Relaxed structures: amorphous Sn39Zn34Ga14Mg13 oxide

A learned potential made each cell by melting and quenching, and DFT then relaxed it at 0 K.

A cell of the glass, with its volume free (Ga6Mg5O60Sn16Zn14), relaxed in r2SCAN+rVV10:
101
Lattice="10.7552 0 0 0 10.7552 0 0 0 10.7552" pbc="T T T"
Sn 7.2 0.618 0
O 2.374 6.498 0.007
O 3.015 0.447 0.101
O 7.159 9.274 0.134
Ga 6.545 6.333 0.193
O 10.703 7.108 0.159
O 8.625 2.266 0.305
Sn 10.701 2.596 0.438
Sn 9.123 8.381 0.37
O 10.272 10.057 0.433
O 5.665 1.92 0.59
Zn 3.882 7.599 0.687
O 6.869 4.648 0.821
Zn 1.485 9.982 0.787
O 1.818 3.26 0.881
O 4.117 4.501 0.93
O 5.629 7.313 1.526
Ga 3.961 0.879 1.607
Ga 1.26 6.957 1.58
O 2.48 8.496 1.694
Sn 5.657 3.503 1.944
O 7.456 0.239 2.042
O 10.5 1.763 2.195
O 8.295 8.088 2.214
Sn 6.617 9.162 2.198
O 4.769 10.012 2.219
Ga 2.864 3.946 2.469
O 2.238 0.218 2.614
O 1.915 5.576 2.607
O 4.085 2.356 2.652
O 0.062 7.762 2.699
Mg 8.664 1.502 2.87
O 7.228 2.973 3.063
Zn 9.284 6.724 3.178
O 4.773 4.653 3.448
Zn 5.348 6.487 3.396
Sn 3.204 9.322 3.492
O 9.733 4.965 3.7
Sn 0.999 1.401 3.754
O 1.727 3.241 3.798
Zn 0.833 4.944 4.129
O 7.238 6.028 4.091
O 3.999 7.595 4.115
O 10.161 0.061 4.227
Mg 10.631 8.926 4.176
O 6.605 8.806 4.317
Sn 8.146 4.075 4.428
O 9.177 2.327 4.665
O 1.69 8.943 4.805
O 4.088 10.323 5.046
Ga 7.635 7.475 5.231
O 9.458 7.799 5.222
Zn 5.087 4.378 5.317
O 1.803 1.031 5.483
Zn 2.601 7.308 5.46
O 1.721 5.674 5.667
Sn 5.938 10.105 5.783
Mg 3.724 1.426 5.854
Sn 9.437 0.761 6.01
O 6.969 3.996 6.048
O 5.722 1.27 6.165
O 3.811 3.332 6.217
O 7.918 10.202 6.333
Mg 1.939 10.04 6.449
O 5.164 5.933 6.653
Sn 2.44 4.454 7.017
O 7.761 6.89 6.99
Zn 9.708 7.453 7.146
Zn 6.987 2.179 7.212
O 0.021 10.481 7.157
O 8.894 2.122 7.334
O 0.933 3.267 7.308
O 2.851 8.198 7.265
O 5.761 8.904 7.418
O 3.058 0.477 7.666
Sn 6.838 5.242 7.722
Sn 4.506 7.304 7.994
Mg 10.036 3.363 8.244
O 0.145 6.438 8.206
Zn 1.809 1.821 8.268
Zn 7.509 9.406 8.274
O 3.012 5.706 8.479
O 6.331 3.401 8.661
O 8.599 4.722 8.667
O 9.284 8.635 8.897
O 3.162 3.094 9.045
Zn 1.574 7.508 9.004
Sn 10.348 10.39 9.131
O 8.323 0.267 9.151
O 5.819 6.256 9.227
Sn 3.684 10.237 9.246
O 5.512 0.433 9.309
Zn 4.883 2.324 9.421
O 1.546 9.477 9.434
O 0.295 1.531 9.505
Ga 9.859 5.893 9.668
O 4.235 8.403 9.708
O 10.751 4.246 10.024
Zn 7.689 3.65 10.123
Sn 2.662 4.573 10.298
O 8.279 6.662 10.483

A cell of the glass, with its volume free (Ga6Mg5O60Sn16Zn14), relaxed in r2SCAN+rVV10:
101
Lattice="10.684 0 0 0 10.684 0 0 0 10.684" pbc="T T T"
O 0.597 1.2 0.022
O 1.129 4.27 0.026
Sn 8.241 5.195 0.023
O 7.624 7.151 0.079
O 5.605 9.238 0.05
Mg 2.878 5.337 0.269
Mg 2.184 2.534 0.393
O 10.454 8.76 0.362
Mg 5.681 3.115 0.457
O 3.828 3.68 0.735
Zn 9.542 1.711 0.819
Zn 3.872 8.586 0.833
Sn 6.571 0.16 0.929
O 9.203 3.639 0.974
Zn 0.893 10.287 1.017
O 9.797 6.206 1.07
Mg 1.127 7.513 1.177
O 6.924 4.811 1.64
Sn 8.954 8.084 1.633
Sn 0.215 4.566 1.813
O 8.251 10.036 1.803
O 2.193 9.145 1.89
O 6.672 2.068 1.955
O 1.821 5.826 1.981
O 1.421 2.953 2.282
O 4.57 7.422 2.266
O 5.262 10.52 2.495
Zn 3.307 3.592 2.61
Zn 6.076 6.303 2.607
O 9.289 1.977 2.869
Sn 8.004 3.559 2.871
O 10.65 7.886 2.933
O 10.678 10.556 2.908
O 7.663 7.667 3.104
Zn 2.994 6.561 3.428
Ga 8.926 0.274 3.529
O 9.691 4.626 3.452
O 4.177 5.026 3.511
Zn 4.921 8.931 3.463
Zn 0.673 1.733 3.637
Sn 5.794 1.345 3.764
O 4.032 2.3 3.797
Sn 1.389 9.314 3.801
Zn 10.423 6.361 4.106
O 2.098 0.442 4.304
O 7.331 0.226 4.374
O 6.65 3.166 4.366
O 3.151 8.395 4.413
O 6.584 5.836 4.527
O 1.549 6.186 4.846
Sn 5.17 4.516 5.128
Sn 7.476 7.523 5.145
O 0.875 2.74 5.335
O 5.69 8.544 5.306
O 9.778 0.777 5.441
Sn 3.196 1.507 5.535
Zn 1.736 4.439 5.528
O 9.146 6.483 5.512
O 5.037 0.692 5.559
O 0.539 8.865 5.559
Ga 4.046 7.897 5.985
O 3.433 3.494 6.085
O 4.387 6.111 6.243
O 8.22 9.106 6.172
Ga 9.992 2.428 6.323
Ga 9.9 9.83 6.328
Zn 6.6 10.346 6.274
Mg 1.139 7.249 6.517
O 8.648 3.7 6.831
O 5.934 4.179 6.963
O 0.526 5.002 7.052
O 2.793 0.598 7.298
Sn 9.223 5.763 7.353
O 2.79 8.015 7.353
O 7.751 1.091 7.475
Zn 5.712 5.885 7.695
O 7.423 6.803 7.713
Sn 7.043 2.887 7.948
O 10.412 7.343 7.851
O 5.602 9.634 8.006
O 5.12 2.115 8.119
O 10.627 2.298 8.114
Zn 3.809 3.58 8.053
O 10.367 10.331 8.173
Sn 1.324 0.843 8.709
Sn 0.838 4.102 8.781
O 2.816 5.162 8.803
Ga 3.217 7.015 8.806
Ga 8.637 0.28 8.857
Sn 4.454 0.363 8.873
O 2.322 2.619 9.06
O 9.547 4.947 9.167
O 5.049 6.875 9.178
Zn 10.028 8.432 9.248
O 8.226 9.243 9.247
Sn 6.565 8.199 9.262
O 6.895 3.957 9.677
O 2.742 10.513 9.803
O 8.089 1.127 10.375
O 5.246 1.222 10.541
O 2.629 7.32 10.515

A cell of the glass, with its volume free (Ga6Mg6O61Sn16Zn14), relaxed in r2SCAN+rVV10:
103
Lattice="10.8353 0 0 0 10.8353 0 0 0 10.8353" pbc="T T T"
Sn 6.318 6.24 0.013
Ga 6.483 0.889 0.203
O 8.422 1.384 0.247
O 9.945 9.438 0.152
Zn 1.589 7.553 0.359
Sn 2.914 4.758 0.716
Sn 3.083 10.335 0.718
O 4.793 0.402 0.839
Zn 7.972 3.353 0.819
O 7.726 7.402 0.798
O 9.495 4.588 0.884
O 0.004 7.111 1.26
O 6.157 2.679 1.42
Sn 8.877 10.502 1.426
Mg 0.749 2.153 1.638
O 1.188 4.144 1.648
Mg 4.132 2.117 1.66
O 2.631 6.547 1.749
O 2.254 0.904 1.831
O 6.312 5.741 2.009
O 7.063 0.23 2.185
Sn 10.679 5.476 2.335
O 3.568 9.376 2.429
O 10.302 0.609 2.539
O 3.728 3.919 2.527
O 8.77 8.939 2.717
O 8.539 2.935 2.842
Zn 5.391 10.131 2.775
Sn 7.547 7.317 2.882
Ga 5.164 4.911 3.162
Sn 6.796 2.01 3.253
Sn 3.023 7.698 3.34
Mg 1.355 0.081 3.432
O 4.908 1.224 3.545
O 9.338 6.335 3.547
O 5.973 8.471 3.539
O 0.886 2.398 3.646
Zn 2.169 3.861 3.814
O 1.255 8.736 3.82
Zn 10.189 8.359 3.881
O 0.969 5.411 4.117
O 4.23 6.218 4.051
Sn 9.822 2.018 4.16
O 6.074 3.759 4.36
O 7.001 6.384 4.612
O 7.911 1.256 4.826
O 2.462 0.483 5.013
Ga 3.897 1.546 5.058
O 9.579 3.708 5.238
Mg 7.828 4.716 5.227
O 3.602 8.386 5.203
Sn 5.442 7.482 5.341
O 3.317 3.369 5.428
O 10.463 0.658 5.533
O 9.388 8.822 5.532
Sn 10.634 5.307 5.783
Zn 1.714 8.436 5.797
Zn 8.787 10.476 6.086
Sn 5.105 3.984 6.333
Ga 1.234 0.584 6.397
O 5.096 1.757 6.477
O 0.499 7.087 6.468
Zn 7.148 1.788 6.563
O 5.163 5.955 6.639
O 8.846 5.74 6.684
Zn 8.496 7.619 6.669
O 6.625 8.482 6.652
O 7.03 3.694 6.85
O 1.644 9.788 7.161
Zn 2.43 3.556 7.409
O 0.879 4.671 7.411
O 7.662 0.25 7.597
O 1.725 1.819 7.659
O 4.146 4.08 8.12
O 2.868 7.223 8.084
Zn 5.082 0.886 8.224
Zn 8.126 4.656 8.26
Sn 0.955 6.519 8.366
O 4.676 9.885 8.35
Mg 4.455 6.16 8.485
O 8.678 8.48 8.521
Sn 6.697 9.146 8.589
O 10.296 0.378 8.663
Sn 2.793 9.165 8.678
O 9.293 3.23 8.878
Mg 8.572 1.379 9.087
Ga 10.101 9.472 9.144
O 5.959 7.345 9.21
Ga 0.978 1.261 9.251
O 9.97 6.052 9.298
O 0.791 8.343 9.275
O 6.165 1.859 9.419
O 2.275 0.047 9.766
Zn 5.156 3.492 9.821
Sn 10.561 4.221 10.043
O 7.02 4.579 9.993
O 1.544 5.356 10.047
O 7.071 10.083 10.299
O 0.569 2.457 10.536
O 4.436 5.606 10.491
O 3.133 8.571 10.614
O 3.535 3.017 10.826
Zn 9.434 7.392 10.761

A cell of the glass, with its volume free (Ga6Mg5O60Sn16Zn14), relaxed in r2SCAN+rVV10:
101
Lattice="10.6335 0 0 0 10.6335 0 0 0 10.6335" pbc="T T T"
O 3.239 8.693 0.363
Zn 10.239 7.766 0.542
O 6.856 5.48 0.751
O 5.959 9.847 0.754
O 0.923 4.221 0.899
Sn 2.259 5.745 0.907
Sn 5.044 8.095 1.123
O 0.589 9.427 1.134
O 3.377 0.825 1.271
O 4.354 6.073 1.258
O 5.031 3.181 1.445
Mg 5.376 1.1 1.468
O 8.076 2.89 1.562
Sn 8.647 4.832 1.591
O 9.163 6.765 1.7
O 0.169 1.489 1.838
O 8.493 10.59 1.844
Sn 2.514 9.768 1.935
O 2.041 7.061 2.411
Sn 0.824 3.198 2.678
Zn 5.771 5.642 2.731
Sn 10.258 10.193 2.735
O 2.448 4.463 2.813
O 6.137 7.607 2.773
O 4.157 9.122 2.796
Zn 4.05 3.413 3.016
Sn 8.102 1.701 3.084
O 6.308 0.826 3.241
O 9.815 4.165 3.246
O 7.54 5.291 3.329
Zn 8.159 7.326 3.376
O 1.475 10.322 3.544
O 9.522 8.758 3.953
O 4.503 5.206 4.206
Sn 2.552 6.163 4.16
O 9.492 0.701 4.271
Sn 5.247 8.723 4.415
O 1.247 2.521 4.507
O 4.517 2.497 4.598
O 7.589 2.834 4.671
Ga 8.477 4.59 4.809
O 1.346 7.833 4.819
O 7.13 8.515 4.907
Mg 0.848 0.725 5.124
Ga 5.951 1.207 5.057
O 8.97 6.436 5.222
Ga 8.42 9.84 5.236
O 3.818 7.556 5.255
O 1.417 5.249 5.487
O 4.799 10.353 5.501
Ga 10.333 7.583 5.586
Sn 5.133 4.027 5.779
O 7.457 0.557 6.01
O 6.869 4.949 6.197
Sn 0.813 3.515 6.276
O 9.408 3.978 6.384
Sn 2.361 8.436 6.448
O 2.063 10.405 6.429
Zn 8.663 2.015 6.504
Mg 3.659 1.001 6.557
Zn 7.709 7.245 6.562
O 9.245 8.877 6.605
O 10.584 1.621 6.722
O 5.408 2.168 6.765
O 2.517 2.542 7.084
O 3.946 4.925 7.103
O 5.975 7.772 7.2
O 0.707 7.564 7.339
Ga 7.823 4.565 7.832
Zn 4.952 6.319 7.929
Zn 1.152 0.815 7.998
O 3.454 8.114 8.122
O 7.719 2.729 8.214
O 1.034 4.377 8.216
O 8.671 6.206 8.212
Ga 2.984 3.878 8.348
Zn 0.056 6.072 8.446
Zn 9.813 9.095 8.415
O 4.276 0.292 8.517
Sn 5.256 9.117 8.486
Sn 6.014 1.594 8.579
O 6.882 10.298 8.61
O 6.232 5.11 8.904
O 0.829 9.833 9.077
O 4.476 2.853 9.315
Zn 2.021 8.379 9.512
O 1.458 1.886 9.653
O 9.221 0.784 9.827
Mg 7.493 6.689 9.821
Mg 0.356 3.511 9.855
O 3.287 5.002 9.884
O 5.703 7.68 9.861
O 8.703 8.493 10.003
Zn 3.274 1.404 10.089
Zn 8.373 2.513 10.237
O 9.2 4.281 10.242
O 1.01 6.794 10.194
O 6.613 1.509 10.497
Zn 0.336 0.553 10.612
Sn 5.217 4.489 10.585
Sn 7.743 10.256 10.559

A cell of the glass, with its volume free (Ga6Mg5O60Sn16Zn14), relaxed in r2SCAN+rVV10:
101
Lattice="10.8337 0 0 0 10.8337 0 0 0 10.8337" pbc="T T T"
O 7.806 1.407 0.131
O 8.966 6.266 0.231
Mg 3.254 1.736 0.419
Zn 2.172 8.105 0.736
O 2.583 3.774 0.849
O 4.122 8.787 0.869
Sn 0.601 3.237 1.018
O 5.138 1.851 1.107
Sn 4.891 6.999 1.181
O 9.088 9.84 1.21
O 6.832 7.807 1.42
O 8.338 4.103 1.543
Sn 0.163 0.03 1.701
O 1.664 1.558 1.656
O 10.054 1.959 1.737
O 2.982 6.525 1.659
Ga 8.24 2.29 1.752
Sn 7.863 6.036 1.865
O 1.671 9.538 1.851
O 5.876 5.581 2.207
Sn 7.386 9.599 2.241
O 0.519 4.581 2.551
Zn 3.431 9.996 2.647
O 5.488 10.135 2.577
O 7.679 0.837 2.766
Ga 2.275 5.336 2.817
Sn 5.656 1.268 3.001
O 9.087 6.805 3.211
O 3.71 1.079 3.441
O 6.51 3.057 3.422
Zn 2.232 2.282 3.471
Zn 5.072 4.391 3.486
O 10.567 10.661 3.619
O 3.117 4.033 3.792
Ga 10.516 5.826 3.772
O 1.378 6.526 3.996
O 7.914 9.479 4.092
Mg 8.799 0.375 4.428
O 4.161 7.012 4.51
O 2.761 9.875 4.678
Zn 8.187 7.862 4.838
O 0.986 1.786 4.91
O 8.765 2.312 5.036
O 5.925 0.985 5.11
Sn 2.507 7.858 5.122
O 9.838 4.966 5.254
Mg 3.928 0.59 5.376
O 5.244 4.181 5.434
O 7.222 6.366 5.445
Sn 0.785 10.562 5.383
Sn 6.815 2.888 5.529
O 0.719 8.593 5.648
Sn 10.52 3.099 5.706
Zn 5.368 6.195 5.779
Mg 3.292 4.003 5.95
O 9.735 10.739 6.116
O 3.482 2.182 6.493
O 1.346 4.108 6.487
O 9.277 7.766 6.514
Sn 8.625 5.859 6.835
O 7.668 4.122 6.994
O 2.374 7.132 6.996
O 7.104 9.389 7.019
O 4.106 10.602 7.201
Mg 0.411 7.463 7.259
Sn 6.007 0.121 7.418
O 6.66 1.944 7.36
O 1.341 0.179 7.478
O 4.727 5.67 7.574
Sn 9.066 9.584 7.575
O 10.109 2.892 7.675
O 10.348 5.823 8.052
Sn 3.007 1.311 8.178
Zn 8.254 2.53 8.284
Sn 0.729 4.236 8.437
Zn 6.238 4.872 8.451
O 7.627 6.391 8.55
O 8.969 0.6 8.598
Sn 3.502 6.902 8.639
Zn 6.678 8.047 8.603
O 10.576 8.705 8.634
Zn 0.035 1.224 8.652
O 4.872 8.341 8.889
O 1.573 2.462 9.115
O 2.372 5.196 9.11
Zn 1.322 9.754 9.322
O 5.833 0.296 9.439
O 8.147 9.094 9.495
O 4.284 2.701 9.596
O 7.071 3.557 9.639
Zn 9.33 7.479 9.7
O 2.137 7.993 9.688
O 2.916 0.2 9.907
Zn 4.461 9.826 10.065
O 10.528 3.942 10.244
Ga 3.566 4.323 10.22
Ga 6.069 1.988 10.29
O 4.673 5.858 10.327
Zn 8.639 4.464 10.388
Ga 8.801 10.714 10.36
O 10.799 0.095 10.472

A cell of the glass, with its volume free (Ga4Mg6O58Sn16Zn14), relaxed in r2SCAN+rVV10:
98
Lattice="10.4821 0 0 0 10.4821 0 0 0 10.4821" pbc="T T T"
Sn 3.737 2.527 0.004
O 8.63 7.813 0.107
Mg 1.207 8.734 0.106
O 6.052 8.382 0.344
O 2.448 4.112 0.378
O 2.174 1.535 0.921
Ga 9.769 0.406 0.963
O 1.693 6.934 0.966
Sn 6.605 1.671 1.169
O 9.935 2.256 1.254
O 6.194 5.757 1.322
O 5.029 3.001 1.463
O 3.548 9.028 1.547
O 8.066 0.188 1.605
Sn 7.395 7.336 1.629
Zn 0.089 5.994 1.724
O 0.445 9.626 1.681
Zn 1.472 3.166 1.895
O 7.506 3.276 2.143
Mg 3.141 7.21 2.364
Zn 1.742 0.398 2.58
O 9.154 6.9 2.705
O 5.882 0.452 2.773
O 0.153 4.386 2.82
Sn 5.574 4.434 2.802
O 3.727 5.418 2.915
Ga 4.444 9.8 3.01
Sn 9.24 2.849 3.195
Zn 0.119 8.387 3.239
O 6.768 8.424 3.162
O 3.387 0.695 3.52
O 0.228 1.472 3.542
O 2.482 3.168 3.601
O 1.561 6.985 3.631
Sn 7.564 10.217 3.653
O 4.137 8.309 4.074
O 8.009 1.537 4.301
O 5.496 2.95 4.337
Sn 2.193 5.027 4.274
O 6.069 5.624 4.278
Zn 9.464 5.649 4.432
O 9.341 9.51 4.354
O 1.427 9.569 4.351
O 8.493 3.983 4.698
Zn 5.908 7.515 4.698
Sn 3.666 2.098 4.89
Ga 2.46 8.145 5.073
Sn 0.431 0.61 5.311
Ga 7.111 2.924 5.389
O 8.202 6.841 5.379
O 0.567 4.834 5.453
O 2.999 6.367 5.749
O 7.093 9.517 5.685
Mg 4.837 5.226 5.788
O 3.487 3.832 5.943
O 2.109 1.365 6.075
Sn 9.032 8.504 6.116
O 0.42 7.722 6.18
O 4.65 0.96 6.42
O 9.897 2.003 6.371
O 5.638 6.884 6.629
O 6.417 4.233 6.715
Zn 1.228 6.126 6.784
O 2.884 8.892 6.799
O 7.278 1.884 7.044
Sn 7.407 5.943 7.028
O 10.157 10.025 7.014
Mg 0.011 3.745 7.106
Sn 6.251 0.113 7.155
Zn 3.056 0.314 7.477
O 9.29 5.264 7.575
Zn 4.173 7.661 7.624
Zn 3.2 3.579 7.783
Zn 1.173 8.792 7.768
O 8.292 7.78 7.88
Sn 9.166 1.13 8.076
O 1.662 4.798 8.124
O 5.336 9.219 8.378
Zn 6.495 3.249 8.473
O 7.693 10.374 8.551
O 2.827 1.901 8.733
O 10.15 2.699 8.87
O 7.188 5.699 9.087
O 0.667 7.371 9.062
O 4.729 3.811 9.164
Sn 9.271 6.462 9.219
Mg 7.268 8.682 9.338
O 3.807 6.686 9.361
O 2.574 9.577 9.391
O 10.272 0.116 9.668
Zn 1.144 1.576 9.679
Sn 2.005 5.779 9.841
O 7.48 2.433 9.948
Zn 5.411 5.641 9.945
Sn 4.395 9.382 10.238
Mg 9.125 3.438 10.404
O 5.052 0.841 10.462
O 10.11 5.16 10.465
